Relaxed structures: RuAl(110) on Al-ended LiAlO2(101) (γ-LiAlO2 structure)

The metal film is strained to fit the substrate, and the learned potential PET-MAD placed it. DFT then relaxed the substrate's upper half and the film's two nearest planes, with the rest of the film rigid.

The interface (76 Al, 36 Li, 72 O and 40 Ru atoms), relaxed in r2SCAN+rVV10:
224
Lattice="0 -5.1427 0 24.2421 0 0 0 0 30.7269" pbc="T T F"
Li 1.503 -2.562 5.5
Li 9.584 -2.562 5.5
Li 17.665 -2.562 5.5
O 0.414 -3.87 6.081
O 8.494 -3.87 6.081
O 16.575 -3.87 6.081
Li 0.271 -0.589 6.254
Li 8.352 -0.589 6.254
Li 16.433 -0.589 6.254
O 2.056 -1.148 6.477
O 10.137 -1.148 6.477
O 18.218 -1.148 6.477
Li 2.047 -4.483 6.793
Li 10.128 -4.483 6.793
Li 18.209 -4.483 6.793
Li 5.678 -0.898 7.146
Li 13.758 -0.898 7.146
Li 21.839 -0.898 7.146
O 5.776 -4.098 7.212
O 13.856 -4.098 7.212
O 21.937 -4.098 7.212
Al 7.399 -3.447 7.369
Al 15.48 -3.447 7.369
Al 23.561 -3.447 7.369
O 7.33 -1.665 7.586
O 15.41 -1.665 7.586
O 23.491 -1.665 7.586
O 3.009 -3.438 7.983
O 11.09 -3.438 7.983
O 19.171 -3.438 7.983
Al 2.741 -1.69 7.975
Al 10.822 -1.69 7.975
Al 18.903 -1.69 7.975
Al 4.511 -4.228 8.41
Al 12.592 -4.228 8.41
Al 20.672 -4.228 8.41
O 4.24 -0.852 8.418
O 12.321 -0.852 8.418
O 20.401 -0.852 8.418
O 8.052 -4.273 8.824
O 16.133 -4.273 8.824
O 24.214 -4.273 8.824
Al 8.032 -0.891 9.026
Al 16.112 -0.891 9.026
Al 24.193 -0.891 9.026
O 1.565 -1.52 9.306
O 9.645 -1.52 9.306
O 17.726 -1.52 9.306
Li 1.597 -3.51 9.478
Li 9.677 -3.51 9.478
Li 17.758 -3.51 9.478
O 5.033 -3.651 9.987
O 13.114 -3.651 9.987
O 21.195 -3.651 9.987
Li 5.18 -1.602 9.969
Li 13.261 -1.602 9.969
Li 21.342 -1.602 9.969
Li 6.842 -4.16 10.406
Li 14.923 -4.16 10.406
Li 23.003 -4.16 10.406
O 6.989 -1.081 10.438
O 15.07 -1.081 10.438
O 23.151 -1.081 10.438
Li 2.348 -0.959 10.96
Li 10.429 -0.959 10.96
Li 18.51 -0.959 10.96
O 2.381 -4.075 11.124
O 10.461 -4.075 11.124
O 18.542 -4.075 11.124
Al 4.003 -3.472 11.402
Al 12.084 -3.472 11.402
Al 20.165 -3.472 11.402
O 4.006 -1.706 11.606
O 12.068 -1.718 11.627
O 20.176 -1.719 11.608
O 15.838 -3.45 11.975
O 7.766 -3.404 11.977
O 23.901 -3.422 11.989
Al 7.56 -1.659 11.996
Al 15.628 -1.699 11.986
Al 23.692 -1.674 12.016
Al 17.321 -4.286 12.386
Al 1.151 -4.237 12.401
Al 9.252 -4.218 12.397
O 17.126 -0.896 12.409
O 0.944 -0.851 12.458
O 9.039 -0.828 12.453
O 12.83 -4.286 12.746
O 20.859 -4.298 12.78
O 4.753 -4.245 12.754
Al 4.751 -0.84 12.931
Al 12.817 -0.881 12.968
Al 20.868 -0.898 12.986
O 14.42 -1.511 13.268
O 22.5 -1.469 13.337
O 6.366 -1.429 13.287
Li 14.405 -3.522 13.492
Li 6.294 -3.428 13.597
Li 22.362 -3.476 13.718
O 9.922 -3.601 13.909
Li 18.009 -1.69 13.908
Li 1.975 -1.604 13.905
Li 10.088 -1.567 13.858
O 17.877 -3.779 13.98
O 1.721 -3.643 13.962
Li 11.685 -4.147 14.344
Li 19.667 -4.26 14.372
Li 3.585 -4.12 14.406
O 19.78 -1.081 14.382
O 3.756 -0.954 14.385
O 11.811 -0.961 14.425
Li 7.357 -0.783 14.852
Li 15.165 -0.976 14.956
Li 23.425 -0.904 14.995
O 15.184 -4.175 15.137
O 7.376 -3.98 15.133
O 23.42 -4.128 15.441
Al 16.81 -3.63 15.367
Al 8.969 -3.368 15.356
Al 0.799 -3.441 15.455
O 4.853 -3.269 15.527
O 16.784 -1.87 15.474
O 8.997 -1.613 15.518
O 20.825 -3.415 15.564
O 0.873 -1.673 15.618
O 12.672 -3.314 15.66
Al 4.58 -1.587 15.772
Al 20.312 -1.803 15.863
Al 12.388 -1.646 15.909
Al 6.151 -3.988 16.431
O 6.002 -0.683 16.418
Al 13.989 -4.095 16.471
Al 22.012 -4.204 16.573
O 21.588 -0.844 16.628
O 13.751 -0.749 16.59
O 17.295 -4.559 16.835
O 1.72 -4.23 16.753
O 9.57 -4.211 16.814
Al 1.732 -0.882 16.924
Al 17.325 -1.214 16.976
Al 9.558 -0.866 16.982
O 19.031 -1.833 17.142
O 3.449 -1.414 17.095
O 11.24 -1.499 17.272
Al 6.564 -0.832 18.25
Al 21.338 -1.113 18.514
Al 13.921 -0.768 18.512
Al 16.423 -4.504 18.62
Al 8.909 -3.87 18.566
Al 1.811 -3.813 18.604
Al 18.892 -2.942 18.719
Al 4.1 -2.044 18.726
Al 11.621 -2.555 18.817
Ru 6.475 -3.272 18.916
Ru 11.382 -5.071 19.014
Al 23.636 -5.047 19.041
Ru 4.278 -4.601 19.032
Ru 21.388 -3.732 19.046
Ru 14.12 -3.372 18.954
Ru 23.624 -2.483 18.959
Ru 18.848 -0.363 19.045
Ru 16.227 -1.956 19.058
Ru 8.835 -1.315 19.237
Ru 1.596 -1.2 19.309
Ru 7.818 -4.927 20.921
Ru 17.559 -3.732 20.914
Ru 10.222 -3.263 20.877
Ru 2.979 -2.73 20.926
Ru 19.963 -2.096 20.913
Ru 5.434 -1.169 20.945
Ru 0.6 -4.236 21.037
Al 12.689 -4.212 21.02
Ru 12.726 -1.646 20.953
Ru 22.308 -0.663 21.033
Ru 15.124 -0.147 20.958
Al 19.953 -4.657 21.087
Al 5.363 -3.738 21.133
Al 7.761 -2.413 21.124
Al 17.533 -1.148 21.087
Al 10.355 -0.698 21.137
Al 3.015 -0.139 21.126
Al 22.428 -3.24 21.16
Al 15.104 -2.732 21.183
Al 0.403 -1.661 21.233
Ru 11.46 -5.035 23.147
Al 23.581 -5.035 23.147
Ru 4.188 -4.521 23.147
Al 16.309 -4.521 23.147
Al 9.036 -4.006 23.147
Ru 21.157 -4.006 23.147
Al 1.764 -3.492 23.147
Ru 13.885 -3.492 23.147
Ru 6.612 -2.978 23.147
Al 18.733 -2.978 23.147
Al 11.46 -2.464 23.147
Ru 23.581 -2.464 23.147
Al 4.188 -1.949 23.147
Ru 16.309 -1.949 23.147
Ru 9.036 -1.435 23.147
Al 21.157 -1.435 23.147
Ru 1.764 -0.921 23.147
Al 13.885 -0.921 23.147
Al 6.612 -0.407 23.147
Ru 18.733 -0.407 23.147
Ru 7.824 -4.778 25.253
Al 19.945 -4.778 25.252
Ru 0.552 -4.264 25.253
Al 12.672 -4.264 25.252
Al 5.4 -3.749 25.252
Ru 17.521 -3.749 25.253
Ru 10.248 -3.235 25.253
Al 22.369 -3.235 25.252
Ru 2.976 -2.721 25.253
Al 15.097 -2.721 25.252
Al 7.824 -2.206 25.252
Ru 19.945 -2.207 25.253
Al 0.552 -1.692 25.252
Ru 12.672 -1.692 25.253
Ru 5.4 -1.178 25.253
Al 17.521 -1.178 25.252
Al 10.248 -0.664 25.252
Ru 22.369 -0.664 25.253
Al 2.976 -0.149 25.252
Ru 15.097 -0.149 25.253

The substrate's slab alone (36 Al, 36 Li and 72 O atoms), relaxed in r2SCAN+rVV10:
144
Lattice="0 -5.1427 0 24.2421 0 0 0 0 30.7269" pbc="T T F"
Li 1.503 -2.562 5.5
Li 9.584 -2.562 5.5
Li 17.665 -2.562 5.5
O 0.414 -3.87 6.081
O 8.494 -3.87 6.081
O 16.575 -3.87 6.081
Li 0.271 -0.589 6.254
Li 8.352 -0.589 6.254
Li 16.433 -0.589 6.254
O 2.056 -1.148 6.477
O 10.137 -1.148 6.477
O 18.218 -1.148 6.477
Li 2.047 -4.483 6.793
Li 10.128 -4.483 6.793
Li 18.209 -4.483 6.793
Li 5.678 -0.898 7.146
Li 13.758 -0.898 7.146
Li 21.839 -0.898 7.146
O 5.776 -4.098 7.212
O 13.856 -4.098 7.212
O 21.937 -4.098 7.212
Al 7.399 -3.447 7.369
Al 15.48 -3.447 7.369
Al 23.561 -3.447 7.369
O 7.33 -1.665 7.586
O 15.41 -1.665 7.586
O 23.491 -1.665 7.586
O 3.009 -3.438 7.983
O 11.09 -3.438 7.983
O 19.171 -3.438 7.983
Al 2.741 -1.69 7.975
Al 10.822 -1.69 7.975
Al 18.903 -1.69 7.975
Al 4.511 -4.228 8.41
Al 12.592 -4.228 8.41
Al 20.672 -4.228 8.41
O 4.24 -0.852 8.418
O 12.321 -0.852 8.418
O 20.401 -0.852 8.418
O 8.052 -4.273 8.824
O 16.133 -4.273 8.824
O 24.214 -4.273 8.824
Al 8.032 -0.891 9.026
Al 16.112 -0.891 9.026
Al 24.193 -0.891 9.026
O 1.565 -1.52 9.306
O 9.645 -1.52 9.306
O 17.726 -1.52 9.306
Li 1.597 -3.51 9.478
Li 9.677 -3.51 9.478
Li 17.758 -3.51 9.478
O 5.033 -3.651 9.987
O 13.114 -3.651 9.987
O 21.195 -3.651 9.987
Li 5.18 -1.602 9.969
Li 13.261 -1.602 9.969
Li 21.342 -1.602 9.969
Li 6.842 -4.16 10.406
Li 14.923 -4.16 10.406
Li 23.003 -4.16 10.406
O 6.989 -1.081 10.438
O 15.07 -1.081 10.438
O 23.151 -1.081 10.438
Li 2.348 -0.959 10.96
Li 10.429 -0.959 10.96
Li 18.51 -0.959 10.96
O 2.381 -4.075 11.124
O 10.461 -4.075 11.124
O 18.542 -4.075 11.124
Al 4.003 -3.472 11.402
Al 12.084 -3.472 11.402
Al 20.165 -3.472 11.402
O 3.991 -1.72 11.627
O 12.072 -1.72 11.627
O 20.152 -1.72 11.627
O 7.775 -3.423 11.932
O 15.856 -3.423 11.932
O 23.936 -3.423 11.933
Al 7.569 -1.669 11.978
Al 15.65 -1.668 11.979
Al 23.731 -1.668 11.978
Al 1.169 -4.249 12.403
Al 9.25 -4.249 12.403
Al 17.331 -4.248 12.403
O 0.973 -0.861 12.438
O 9.054 -0.862 12.438
O 17.134 -0.861 12.438
O 4.701 -4.293 12.793
O 12.781 -4.293 12.793
O 20.862 -4.293 12.793
Al 4.706 -0.909 13.011
Al 12.786 -0.908 13.011
Al 20.867 -0.908 13.012
O 6.343 -1.497 13.232
O 14.424 -1.496 13.232
O 22.504 -1.496 13.232
Li 6.366 -3.509 13.31
Li 14.448 -3.509 13.309
Li 22.529 -3.509 13.306
Li 1.957 -1.656 13.903
Li 10.038 -1.657 13.903
Li 18.119 -1.656 13.903
O 1.731 -3.664 13.965
O 9.812 -3.664 13.964
O 17.892 -3.663 13.964
Li 3.5 -4.171 14.426
Li 11.58 -4.171 14.426
Li 19.661 -4.17 14.427
O 3.713 -1.076 14.465
O 11.794 -1.076 14.465
O 19.875 -1.075 14.466
Li 7.178 -1.14 14.928
Li 15.259 -1.134 14.927
Li 23.34 -1.14 14.927
O 7.158 -3.955 14.969
O 15.239 -3.958 14.968
O 23.32 -3.956 14.968
Al 0.706 -3.451 15.401
Al 8.787 -3.452 15.401
Al 16.867 -3.451 15.401
O 0.775 -1.702 15.574
O 8.856 -1.703 15.575
O 16.936 -1.702 15.575
O 4.496 -3.419 15.888
O 12.577 -3.419 15.887
O 20.658 -3.418 15.888
Al 5.864 -4.377 15.994
Al 13.944 -4.378 15.994
Al 22.026 -4.376 15.993
Al 4.281 -1.695 16.063
Al 12.362 -1.695 16.062
Al 20.444 -1.693 16.063
O 5.838 -0.896 16.299
O 13.918 -0.896 16.298
O 22 -0.895 16.301
Al 1.642 -0.751 16.731
Al 9.723 -0.75 16.73
Al 17.804 -0.749 16.73
O 1.089 -4.31 16.833
O 9.172 -4.311 16.83
O 17.253 -4.309 16.83
O 3.117 -1.31 17.258
O 11.199 -1.31 17.258
O 19.28 -1.309 17.259

The substrate's slab alone (36 Al, 36 Li and 72 O atoms), relaxed in r2SCAN+rVV10:
144
Lattice="0 -5.1427 0 24.2421 0 0 0 0 30.7269" pbc="T T F"
Li 1.503 -2.562 5.5
Li 9.584 -2.562 5.5
Li 17.665 -2.562 5.5
O 0.414 -3.87 6.081
O 8.494 -3.87 6.081
O 16.575 -3.87 6.081
Li 0.271 -0.589 6.254
Li 8.352 -0.589 6.254
Li 16.433 -0.589 6.254
O 2.056 -1.148 6.477
O 10.137 -1.148 6.477
O 18.218 -1.148 6.477
Li 2.047 -4.483 6.793
Li 10.128 -4.483 6.793
Li 18.209 -4.483 6.793
Li 5.678 -0.898 7.146
Li 13.758 -0.898 7.146
Li 21.839 -0.898 7.146
O 5.776 -4.098 7.212
O 13.856 -4.098 7.212
O 21.937 -4.098 7.212
Al 7.399 -3.447 7.369
Al 15.48 -3.447 7.369
Al 23.561 -3.447 7.369
O 7.33 -1.665 7.586
O 15.41 -1.665 7.586
O 23.491 -1.665 7.586
O 3.009 -3.438 7.983
O 11.09 -3.438 7.983
O 19.171 -3.438 7.983
Al 2.741 -1.69 7.975
Al 10.822 -1.69 7.975
Al 18.903 -1.69 7.975
Al 4.511 -4.228 8.41
Al 12.592 -4.228 8.41
Al 20.672 -4.228 8.41
O 4.24 -0.852 8.418
O 12.321 -0.852 8.418
O 20.401 -0.852 8.418
O 8.052 -4.273 8.824
O 16.133 -4.273 8.824
O 24.214 -4.273 8.824
Al 8.032 -0.891 9.026
Al 16.112 -0.891 9.026
Al 24.193 -0.891 9.026
O 1.565 -1.52 9.306
O 9.645 -1.52 9.306
O 17.726 -1.52 9.306
Li 1.597 -3.51 9.478
Li 9.677 -3.51 9.478
Li 17.758 -3.51 9.478
O 5.033 -3.651 9.987
O 13.114 -3.651 9.987
O 21.195 -3.651 9.987
Li 5.18 -1.602 9.969
Li 13.261 -1.602 9.969
Li 21.342 -1.602 9.969
Li 6.842 -4.16 10.406
Li 14.923 -4.16 10.406
Li 23.003 -4.16 10.406
O 6.989 -1.081 10.438
O 15.07 -1.081 10.438
O 23.151 -1.081 10.438
Li 2.348 -0.959 10.96
Li 10.429 -0.959 10.96
Li 18.51 -0.959 10.96
O 2.381 -4.075 11.124
O 10.461 -4.075 11.124
O 18.542 -4.075 11.124
Al 4.003 -3.472 11.402
Al 12.084 -3.472 11.402
Al 20.165 -3.472 11.402
O 3.99 -1.72 11.621
O 12.07 -1.72 11.621
O 20.151 -1.72 11.621
O 7.775 -3.423 11.936
O 15.855 -3.423 11.936
O 23.936 -3.423 11.936
Al 7.569 -1.664 11.98
Al 15.649 -1.664 11.98
Al 23.73 -1.664 11.98
Al 1.17 -4.252 12.404
Al 9.25 -4.252 12.404
Al 17.331 -4.252 12.404
O 0.979 -0.864 12.426
O 9.059 -0.864 12.426
O 17.14 -0.864 12.426
O 4.696 -4.294 12.797
O 12.777 -4.294 12.797
O 20.858 -4.294 12.797
Al 4.698 -0.911 13.009
Al 12.779 -0.911 13.009
Al 20.86 -0.911 13.009
O 6.336 -1.492 13.225
O 14.417 -1.492 13.225
O 22.498 -1.492 13.225
Li 6.371 -3.526 13.283
Li 14.452 -3.526 13.283
Li 22.532 -3.526 13.283
Li 1.936 -1.641 13.913
Li 10.017 -1.641 13.913
Li 18.098 -1.641 13.913
O 1.721 -3.681 13.975
O 9.802 -3.681 13.975
O 17.883 -3.681 13.975
Li 3.493 -4.178 14.426
Li 11.574 -4.178 14.426
Li 19.655 -4.178 14.426
O 3.705 -1.086 14.46
O 11.786 -1.086 14.46
O 19.866 -1.086 14.46
O 7.117 -3.696 15.026
O 15.198 -3.696 15.026
O 23.279 -3.696 15.026
Li 7.044 -1.596 15.017
Li 15.124 -1.596 15.017
Li 23.205 -1.596 15.017
Al 0.731 -3.441 15.426
Al 8.812 -3.441 15.426
Al 16.892 -3.441 15.426
O 0.801 -1.691 15.581
O 8.882 -1.691 15.581
O 16.963 -1.691 15.581
O 4.474 -3.432 15.897
O 12.554 -3.432 15.897
O 20.635 -3.432 15.897
Al 5.866 -4.376 15.96
Al 13.947 -4.376 15.96
Al 22.027 -4.376 15.96
Al 4.266 -1.702 16.061
Al 12.347 -1.702 16.061
Al 20.427 -1.702 16.061
O 5.831 -0.893 16.265
O 13.912 -0.893 16.265
O 21.992 -0.893 16.265
Al 1.644 -0.741 16.745
Al 9.725 -0.741 16.745
Al 17.805 -0.741 16.745
O 1.067 -4.312 16.853
O 9.148 -4.312 16.853
O 17.229 -4.312 16.853
O 3.125 -1.293 17.269
O 11.206 -1.293 17.269
O 19.287 -1.293 17.269

The strained film alone (40 Al and 40 Ru atoms), relaxed in r2SCAN+rVV10:
80
Lattice="0 -5.1427 0 24.2421 0 0 0 0 30.7269" pbc="T T F"
Ru 7.004 -5.083 19.381
Al 19.125 -5.083 19.355
Al 11.853 -4.569 19.355
Ru 23.974 -4.569 19.381
Al 4.58 -4.054 19.355
Ru 16.701 -4.055 19.381
Ru 9.428 -3.54 19.381
Al 21.549 -3.54 19.355
Ru 2.156 -3.026 19.381
Al 14.277 -3.026 19.355
Al 7.004 -2.512 19.355
Ru 19.125 -2.512 19.381
Ru 11.852 -1.998 19.381
Al 23.974 -1.997 19.355
Ru 4.58 -1.483 19.381
Al 16.701 -1.483 19.355
Al 9.428 -0.969 19.355
Ru 21.549 -0.969 19.381
Al 2.156 -0.455 19.355
Ru 14.277 -0.455 19.381
Ru 3.368 -4.826 21.474
Al 15.489 -4.827 21.483
Al 8.216 -4.312 21.483
Ru 20.337 -4.312 21.474
Al 0.944 -3.798 21.483
Ru 13.065 -3.798 21.474
Ru 5.792 -3.284 21.474
Al 17.913 -3.284 21.483
Al 10.64 -2.769 21.483
Ru 22.762 -2.769 21.474
Al 3.368 -2.255 21.483
Ru 15.489 -2.255 21.474
Ru 8.216 -1.741 21.474
Al 20.337 -1.741 21.483
Ru 0.944 -1.227 21.474
Al 13.065 -1.227 21.483
Al 5.792 -0.712 21.483
Ru 17.913 -0.712 21.474
Ru 10.641 -0.198 21.474
Al 22.762 -0.198 21.483
Ru 7.004 -5.083 23.576
Al 19.125 -5.083 23.576
Al 11.852 -4.569 23.576
Ru 23.973 -4.569 23.576
Al 4.58 -4.055 23.576
Ru 16.701 -4.055 23.576
Ru 9.428 -3.541 23.576
Al 21.549 -3.541 23.576
Ru 2.156 -3.026 23.576
Al 14.277 -3.026 23.576
Al 7.004 -2.512 23.576
Ru 19.125 -2.512 23.576
Ru 11.852 -1.998 23.576
Al 23.974 -1.998 23.576
Ru 4.58 -1.483 23.576
Al 16.701 -1.483 23.576
Al 9.428 -0.969 23.576
Ru 21.549 -0.969 23.576
Al 2.156 -0.455 23.576
Ru 14.277 -0.455 23.576
Ru 3.368 -4.826 25.681
Al 15.489 -4.826 25.681
Al 8.216 -4.312 25.681
Ru 20.337 -4.312 25.681
Al 0.944 -3.798 25.681
Ru 13.065 -3.798 25.681
Ru 5.792 -3.283 25.681
Al 17.913 -3.283 25.681
Al 10.64 -2.769 25.681
Ru 22.761 -2.769 25.681
Al 3.368 -2.255 25.681
Ru 15.489 -2.255 25.681
Ru 8.216 -1.741 25.681
Al 20.337 -1.741 25.681
Ru 0.943 -1.226 25.681
Al 13.065 -1.226 25.681
Al 5.792 -0.712 25.681
Ru 17.913 -0.712 25.681
Ru 10.64 -0.198 25.681
Al 22.761 -0.198 25.681
